Relaxed structures from a DFT study of Rh on Si's site at the 30° Shockley partial in Si (Fd-3m)

They can include metastable forms and reference structures, such as a clean host or a free molecule. Learned potentials proposed many of the starting structures, and made any amorphous part.

The defect in the dipole's cell (RhSi575, charge -1), relaxed in r2SCAN:
576
Lattice="20.5541 -18.8822 0.9265 19.5229 18.8822 -0.7957 0 0 15.3992" pbc="T T T"
Si 11.99 9.036 -0.317
Si 27.572 9.812 -0.26
Si 25.388 6.664 -0.163
Si 25.364 9.013 -0.18
Si 14.23 9.818 -0.206
Si 14.252 12.187 -0.189
Si 16.551 3.534 -0.08
Si 23.233 3.527 -0.056
Si 16.499 5.891 -0.149
Si 23.176 5.88 -0.117
Si 18.725 6.669 -0.119
Si 18.706 9.026 -0.139
Si 20.93 9.807 -0.133
Si 20.937 12.164 -0.109
Si 23.158 12.948 -0.134
Si 16.495 12.961 -0.122
Si 16.549 15.322 -0.053
Si 23.192 15.305 -0.071
Si 21.024 2.74 -0.037
Si 18.794 16.109 -0.026
Si 12.379 -0.413 0.142
Si 18.916 -0.398 0.089
Si 14.55 0.389 0.072
Si 21.122 0.386 0.075
Si 12.422 -2.781 0.267
Si 25.779 -2.727 0.272
Si 28.092 -6.647 0.41
Si 10.288 -6.04 0.434
Si 10.284 -3.731 0.435
Si 30.321 -5.813 0.512
Si 30.336 -3.419 0.459
Si 8.05 -6.737 0.555
Si 5.877 -2.775 0.668
Si 32.601 -2.678 0.76
Si 5.95 -0.393 0.844
Si 3.786 0.41 0.933
Si 32.773 -0.295 0.977
Si 39.527 -0.404 1.067
Si 37.329 0.4 1.113
Si 4.063 2.765 1.157
Si 6.332 3.531 1.24
Si 6.377 5.897 1.318
Si 33.083 3.565 1.408
Si 33.119 5.911 1.465
Si 8.625 6.653 1.518
Si 28.71 6.691 1.615
Si 28.693 9.033 1.633
Si 10.873 9.851 1.58
Si 9.185 -0.626 1.716
Si 30.956 2.571 1.671
Si 10.95 2.695 1.681
Si 13.135 5.883 1.681
Si 26.511 5.881 1.748
Si 15.354 9.035 1.733
Si 13.173 3.518 1.764
Si 26.566 3.527 1.812
Si 19.844 5.881 1.815
Si 15.366 6.672 1.759
Si 22.062 6.662 1.807
Si 22.038 9.015 1.788
Si 17.588 9.813 1.781
Si 24.255 9.796 1.752
Si 24.254 12.145 1.773
Si 17.603 12.174 1.804
Si 19.834 12.956 1.823
Si 17.681 2.744 1.868
Si 24.361 2.743 1.868
Si 19.899 3.526 1.876
Si 19.882 15.313 1.891
Si 22.11 16.107 1.877
Si 15.598 -0.401 2.045
Si 22.278 -0.399 1.989
Si 11.244 0.367 2.038
Si 17.803 0.391 2.01
Si 24.483 0.39 1.962
Si 17.96 -16.112 2.083
Si 20.188 -15.318 2.069
Si 20.24 -12.959 2.145
Si 20.181 -3.535 2.118
Si 15.725 -2.756 2.131
Si 22.399 -2.752 2.127
Si 29.042 -0.206 2.096
Si 15.809 -12.176 2.195
Si 22.471 -12.171 2.164
Si 15.816 -9.824 2.225
Si 22.494 -9.809 2.196
Si 18.032 -9.032 2.19
Si 24.728 -9.022 2.245
Si 18.014 -6.678 2.179
Si 24.728 -6.654 2.228
Si 13.57 -5.911 2.241
Si 20.232 -5.891 2.172
Si 13.527 -3.557 2.192
Si 26.95 -3.466 2.232
Si 11.388 -9.075 2.346
Si 26.963 -5.846 2.308
Si 9.17 -2.887 2.326
Si 29.191 -2.604 2.328
Si 29.2 -9.846 2.404
Si 11.375 -6.736 2.369
Si 31.443 -6.647 2.466
Si 6.944 -5.963 2.498
Si 6.962 -3.623 2.542
Rh 31.199 0.426 2.468
Si 33.686 -5.877 2.643
Si 33.717 -3.504 2.698
Si 7.255 0.365 2.692
Si 35.983 -2.755 2.795
Si 2.713 -0.406 2.851
Si 0.522 0.401 2.897
Si 36.14 -0.388 2.993
Si 33.94 0.446 3.039
Si 7.477 2.707 3.148
Si 34.188 2.79 3.293
Si 32.019 6.691 3.411
Si 9.747 3.435 3.536
Si 29.829 3.61 3.508
Si 9.752 5.828 3.477
Si 29.797 5.942 3.526
Si 11.99 9.037 3.532
Si 11.987 6.654 3.579
Si 14.227 9.827 3.642
Si 27.586 9.798 3.583
Si 14.318 2.737 3.731
Si 16.495 5.886 3.7
Si 23.185 5.879 3.73
Si 18.722 6.666 3.73
Si 25.398 6.667 3.678
Si 18.705 9.025 3.708
Si 25.37 9.017 3.666
Si 20.931 9.807 3.715
Si 14.243 12.2 3.656
Si 20.944 12.165 3.736
Si 23.167 12.949 3.712
Si 16.487 12.967 3.726
Si 21.03 2.741 3.81
Si 27.661 2.751 3.75
Si 16.544 3.527 3.771
Si 23.24 3.526 3.788
Si 16.533 15.329 3.793
Si 23.214 15.308 3.772
Si 18.776 16.112 3.824
Si 18.958 -0.396 3.927
Si 25.51 -0.395 3.941
Si 21.162 0.388 3.911
Si 27.683 0.387 3.907
Si 21.273 -16.114 3.987
Si 16.875 -15.31 4.031
Si 23.515 -15.32 4.015
Si 19.057 -2.751 4.032
Si 12.227 -0.43 4.047
Si 14.439 0.386 3.952
Si 16.914 -12.958 4.103
Si 23.575 -12.96 4.092
Si 19.132 -12.17 4.078
Si 19.145 -9.815 4.111
Si 21.368 -9.031 4.117
Si 21.351 -6.676 4.105
Si 16.9 -5.896 4.105
Si 23.576 -5.895 4.136
Si 16.849 -3.542 4.055
Si 23.531 -3.54 4.073
Si 12.416 -2.777 4.123
Si 25.748 -2.739 4.116
Si 25.817 -12.183 4.159
Si 12.505 -9.856 4.238
Si 25.845 -9.815 4.183
Si 14.708 -9.04 4.159
Si 14.691 -6.689 4.154
Si 28.083 -9.031 4.3
Si 28.094 -6.649 4.257
Si 10.245 -5.921 4.29
Si 10.226 -3.559 4.297
Si 30.34 -3.437 4.3
Si 8.048 -6.736 4.404
Si 30.329 -5.825 4.358
Si 5.918 -2.795 4.509
Si 32.616 -2.709 4.636
Si 6.131 -0.432 4.63
Si 3.923 0.392 4.734
Si 30.798 0.596 4.847
Si 39.45 -0.398 4.92
Si 32.887 -0.369 5.003
Si 37.239 0.401 4.964
Si 4.083 2.756 4.995
Si 6.346 3.521 5.072
Si 33.108 3.602 5.249
Si 6.385 5.891 5.158
Si 33.126 5.938 5.319
Si 30.906 2.848 5.417
Si 8.63 6.651 5.363
Si 10.874 9.849 5.431
Si 10.923 2.681 5.545
Si 13.127 5.872 5.534
Si 28.709 6.686 5.491
Si 28.694 9.029 5.496
Si 13.159 3.503 5.618
Si 26.502 5.894 5.605
Si 15.361 6.666 5.607
Si 15.353 9.031 5.577
Si 22.038 9.014 5.635
Si 17.588 9.81 5.627
Si 24.255 9.793 5.6
Si 24.25 12.142 5.625
Si 17.606 12.171 5.646
Si 17.686 2.745 5.714
Si 24.347 2.745 5.727
Si 19.903 3.527 5.723
Si 26.545 3.546 5.658
Si 19.846 5.881 5.661
Si 22.064 6.662 5.652
Si 19.838 12.955 5.666
Si 19.889 15.314 5.727
Si 22.119 16.108 5.713
Si 28.904 -0.369 5.807
Si 17.828 0.392 5.832
Si 17.941 -16.117 5.939
Si 20.173 -15.322 5.925
Si 15.632 -0.401 5.851
Si 22.241 -0.4 5.874
Si 24.433 0.391 5.861
Si 20.229 -12.964 5.996
Si 15.814 -12.163 6.043
Si 22.46 -12.176 6.016
Si 22.483 -9.816 6.046
Si 18.034 -9.028 6.041
Si 18.013 -6.675 6.033
Si 20.23 -5.892 6.024
Si 13.534 -3.561 6.04
Si 20.177 -3.537 5.97
Si 15.731 -2.756 5.972
Si 22.393 -2.753 5.979
Si 11.092 0.348 5.988
Si 15.819 -9.814 6.076
Si 24.716 -9.036 6.096
Si 24.71 -6.674 6.076
Si 13.575 -5.914 6.083
Si 26.909 -3.518 6.076
Si 11.388 -9.08 6.167
Si 11.378 -6.741 6.168
Si 26.941 -5.882 6.154
Si 29.136 -2.698 6.157
Si 29.201 -9.847 6.252
Si 31.444 -6.649 6.319
Si 9.145 -2.877 6.303
Si 6.938 -5.966 6.351
Si 6.945 -3.628 6.42
Si 33.688 -5.885 6.506
Si 33.725 -3.514 6.575
Si 2.762 -0.403 6.636
Si 7.096 0.393 6.642
Si 35.989 -2.757 6.66
Si 0.563 0.4 6.689
Si 36.144 -0.393 6.906
Si 9.144 -0.624 6.957
Si 33.937 0.424 6.999
Si 7.449 2.724 7.016
Si 34.152 2.783 7.152
Si 9.745 5.833 7.331
Si 32.023 6.714 7.268
Si 9.732 3.444 7.391
Si 29.841 3.559 7.403
Si 29.82 5.911 7.401
Si 11.984 6.653 7.429
Si 11.992 9.033 7.381
Si 27.573 9.808 7.429
Si 16.5 5.89 7.548
Si 25.386 6.669 7.533
Si 25.364 9.017 7.518
Si 14.232 9.815 7.49
Si 14.257 12.183 7.504
Si 14.332 2.737 7.577
Si 27.653 2.766 7.584
Si 16.552 3.533 7.618
Si 23.229 3.529 7.642
Si 23.175 5.882 7.582
Si 18.727 6.668 7.578
Si 18.707 9.026 7.557
Si 20.932 9.806 7.564
Si 20.939 12.163 7.586
Si 23.159 12.947 7.562
Si 16.5 12.956 7.573
Si 16.558 15.316 7.638
Si 23.193 15.304 7.623
Si 27.796 0.416 7.714
Si 21.02 2.741 7.664
Si 18.802 16.108 7.669
Si 21.285 -16.116 7.826
Si 12.381 -0.413 7.842
Si 18.913 -0.397 7.792
Si 25.599 -0.395 7.775
Si 14.553 0.389 7.772
Si 21.115 0.387 7.779
Si 16.855 -15.319 7.887
Si 23.526 -15.325 7.853
Si 23.579 -12.965 7.934
Si 19.126 -12.175 7.93
Si 16.842 -3.538 7.907
Si 23.529 -3.536 7.924
Si 19.05 -2.751 7.884
Si 16.904 -12.962 7.954
Si 25.822 -12.193 8.003
Si 19.143 -9.818 7.961
Si 25.844 -9.823 8.031
Si 14.705 -9.036 8.011
Si 21.367 -9.033 7.968
Si 14.682 -6.686 8.007
Si 21.353 -6.676 7.956
Si 16.892 -5.893 7.957
Si 23.578 -5.894 7.986
Si 12.423 -2.781 7.965
Si 25.753 -2.746 7.966
Si 12.491 -9.823 8.092
Si 28.086 -6.658 8.107
Si 10.289 -6.041 8.132
Si 10.284 -3.732 8.133
Si 28.082 -9.038 8.15
Si 8.051 -6.74 8.25
Si 30.321 -5.833 8.209
Si 30.322 -3.443 8.153
Si 5.879 -2.778 8.364
Si 32.596 -2.711 8.506
Si 5.952 -0.395 8.534
Si 3.788 0.409 8.619
Si 39.555 -0.406 8.746
Si 37.366 0.398 8.786
Si 32.809 -0.367 8.935
Si 4.065 2.764 8.853
Si 6.332 3.53 8.938
Si 6.377 5.896 9.016
Si 33.113 3.607 9.123
Si 33.13 5.945 9.172
Si 8.626 6.65 9.218
Si 28.697 6.721 9.323
Si 28.686 9.055 9.338
Si 10.875 9.845 9.28
Si 9.183 -0.627 9.413
Si 10.95 2.694 9.38
Si 30.904 2.874 9.362
Si 13.135 5.882 9.381
Si 15.357 9.031 9.43
Si 13.173 3.518 9.464
Si 26.548 3.544 9.512
Si 19.844 5.883 9.515
Si 26.503 5.897 9.451
Si 15.367 6.669 9.457
Si 22.063 6.663 9.508
Si 22.039 9.017 9.488
Si 17.59 9.81 9.479
Si 24.256 9.799 9.452
Si 24.253 12.147 9.472
Si 17.608 12.169 9.5
Si 19.838 12.952 9.52
Si 17.682 2.745 9.569
Si 24.349 2.746 9.571
Si 19.899 3.527 9.578
Si 19.891 15.31 9.586
Si 22.116 16.105 9.573
Si 15.599 -0.399 9.748
Si 22.263 -0.399 9.703
Si 28.821 -0.373 9.694
Si 11.243 0.366 9.737
Si 17.805 0.392 9.715
Si 24.463 0.392 9.681
Si 17.964 -16.116 9.779
Si 20.189 -15.319 9.766
Si 20.238 -12.962 9.843
Si 20.178 -3.535 9.82
Si 15.727 -2.754 9.831
Si 22.395 -2.752 9.83
Si 15.819 -12.159 9.897
Si 22.468 -12.178 9.863
Si 15.82 -9.811 9.925
Si 22.486 -9.818 9.895
Si 18.036 -9.027 9.89
Si 24.718 -9.038 9.945
Si 18.015 -6.674 9.88
Si 24.708 -6.676 9.927
Si 13.57 -5.907 9.941
Si 20.232 -5.89 9.873
Si 13.528 -3.554 9.893
Si 26.902 -3.523 9.931
Si 11.387 -9.068 10.047
Si 26.939 -5.886 10.007
Si 9.169 -2.887 10.024
Si 29.126 -2.702 10.015
Si 30.893 0.612 9.964
Si 29.2 -9.848 10.104
Si 11.375 -6.73 10.069
Si 31.449 -6.655 10.165
Si 6.946 -5.967 10.197
Si 6.962 -3.625 10.241
Si 33.7 -5.903 10.347
Si 33.746 -3.539 10.408
Si 7.25 0.364 10.39
Si 36.015 -2.772 10.496
Si 2.733 -0.407 10.54
Si 0.551 0.401 10.581
Si 36.298 -0.416 10.701
Si 34.133 0.386 10.764
Si 7.476 2.705 10.847
Si 34.202 2.764 10.992
Si 32.029 6.713 11.121
Si 9.746 3.434 11.236
Si 9.752 5.827 11.178
Si 11.991 9.035 11.234
Si 29.802 3.709 11.263
Si 29.79 6.017 11.253
Si 11.987 6.653 11.279
Si 14.232 9.814 11.343
Si 27.585 9.8 11.296
Si 14.318 2.737 11.431
Si 27.659 2.771 11.438
Si 16.494 5.886 11.401
Si 23.184 5.882 11.433
Si 18.721 6.667 11.431
Si 25.395 6.674 11.385
Si 18.706 9.025 11.409
Si 25.368 9.023 11.369
Si 20.931 9.808 11.415
Si 14.254 12.182 11.359
Si 20.944 12.166 11.438
Si 23.168 12.95 11.414
Si 16.497 12.953 11.427
Si 21.03 2.743 11.514
Si 16.544 3.528 11.472
Si 23.239 3.527 11.495
Si 16.554 15.312 11.494
Si 23.214 15.308 11.474
Si 18.794 16.106 11.522
Si 18.96 -0.394 11.635
Si 25.537 -0.393 11.646
Si 21.166 0.39 11.627
Si 27.713 0.405 11.602
Si 21.281 -16.113 11.682
Si 16.885 -15.315 11.729
Si 23.521 -15.319 11.712
Si 19.059 -2.748 11.735
Si 12.224 -0.43 11.747
Si 14.437 0.386 11.653
Si 16.917 -12.958 11.802
Si 23.577 -12.96 11.79
Si 19.136 -12.171 11.778
Si 19.146 -9.814 11.811
Si 21.369 -9.031 11.818
Si 21.352 -6.674 11.806
Si 16.903 -5.892 11.807
Si 23.578 -5.894 11.837
Si 16.851 -3.539 11.756
Si 23.53 -3.537 11.776
Si 12.415 -2.776 11.823
Si 25.75 -2.742 11.822
Si 25.819 -12.184 11.859
Si 12.509 -9.838 11.942
Si 25.845 -9.816 11.884
Si 14.713 -9.03 11.861
Si 14.693 -6.681 11.855
Si 28.085 -9.034 12.001
Si 28.094 -6.653 11.957
Si 10.244 -5.918 11.991
Si 10.224 -3.557 11.998
Si 30.346 -3.442 11.996
Si 8.047 -6.734 12.11
Si 30.333 -5.831 12.053
Si 5.919 -2.796 12.209
Si 32.64 -2.734 12.329
Si 6.129 -0.432 12.333
Si 3.921 0.391 12.439
Si 30.958 0.605 12.425
Si 39.527 -0.408 12.62
Si 33.024 -0.403 12.661
Si 37.35 0.399 12.664
Si 4.083 2.756 12.695
Si 6.346 3.521 12.773
Si 33.142 3.605 12.946
Si 6.385 5.891 12.859
Si 33.142 5.943 13.018
Si 30.942 2.853 13.092
Si 8.631 6.652 13.064
Si 10.874 9.853 13.131
Si 10.922 2.681 13.246
Si 13.126 5.872 13.235
Si 28.713 6.69 13.232
Si 28.694 9.033 13.215
Si 13.158 3.503 13.318
Si 26.505 5.896 13.306
Si 15.36 6.664 13.309
Si 15.354 9.029 13.282
Si 22.037 9.016 13.337
Si 17.588 9.809 13.331
Si 24.254 9.795 13.304
Si 24.249 12.143 13.328
Si 17.685 2.746 13.415
Si 24.357 2.745 13.429
Si 19.902 3.528 13.425
Si 26.554 3.547 13.364
Si 19.845 5.883 13.363
Si 22.063 6.663 13.355
Si 17.607 12.169 13.353
Si 19.839 12.954 13.37
Si 19.891 15.312 13.434
Si 22.121 16.108 13.418
Si 29.02 -0.337 13.456
Si 17.825 0.393 13.534
Si 17.966 -16.114 13.635
Si 20.19 -15.315 13.621
Si 15.63 -0.401 13.551
Si 22.273 -0.396 13.581
Si 24.48 0.393 13.58
Si 20.239 -12.957 13.696
Si 15.827 -12.156 13.742
Si 22.468 -12.17 13.716
Si 22.49 -9.81 13.746
Si 18.04 -9.024 13.742
Si 18.017 -6.671 13.734
Si 20.234 -5.887 13.726
Si 13.533 -3.559 13.741
Si 20.182 -3.532 13.673
Si 15.73 -2.755 13.673
Si 22.4 -2.749 13.685
Si 11.089 0.348 13.688
Si 15.824 -9.808 13.776
Si 24.723 -9.027 13.797
Si 24.72 -6.663 13.776
Si 13.575 -5.912 13.784
Si 26.929 -3.499 13.778
Si 11.387 -9.074 13.872
Si 11.378 -6.737 13.87
Si 26.954 -5.868 13.853
Si 29.166 -2.677 13.852
Si 29.202 -9.845 13.954
Si 31.444 -6.643 14.023
Si 9.143 -2.876 14.004
Si 6.937 -5.963 14.055
Si 6.943 -3.625 14.123
Si 33.695 -5.897 14.201
Si 33.739 -3.533 14.268
Si 36.005 -2.767 14.349
Si 7.092 0.393 14.346
Si 2.768 -0.403 14.352
Si 0.571 0.399 14.415
Si 36.24 -0.409 14.565
Si 34.072 0.422 14.611
Si 9.141 -0.623 14.66
Si 7.447 2.724 14.718
Si 34.186 2.782 14.849
Si 9.745 5.833 15.031
Si 32.029 6.706 14.967
Si 9.732 3.444 15.092
Si 29.909 3.466 15.146
Si 29.85 5.847 15.112
Si 11.983 6.655 15.13
Si 14.331 2.737 15.277
Si 27.685 2.764 15.275
Si 27.941 0.435 15.445
Si 21.288 -16.114 15.529
Si 25.702 -0.377 15.483
Si 16.876 -15.31 15.579
Si 23.529 -15.322 15.555
Si 23.581 -12.962 15.635
Si 19.135 -12.169 15.63
Si 16.842 -3.539 15.607
Si 23.549 -3.523 15.625
Si 19.05 -2.751 15.584
Si 16.915 -12.956 15.654
Si 25.823 -12.189 15.704
Si 19.15 -9.812 15.662
Si 25.847 -9.818 15.732
Si 14.706 -9.04 15.712
Si 21.374 -9.025 15.669
Si 14.682 -6.689 15.707
Si 21.363 -6.667 15.656
Si 16.892 -5.893 15.657
Si 23.59 -5.881 15.687
Si 12.493 -9.829 15.79
Si 28.084 -9.03 15.851
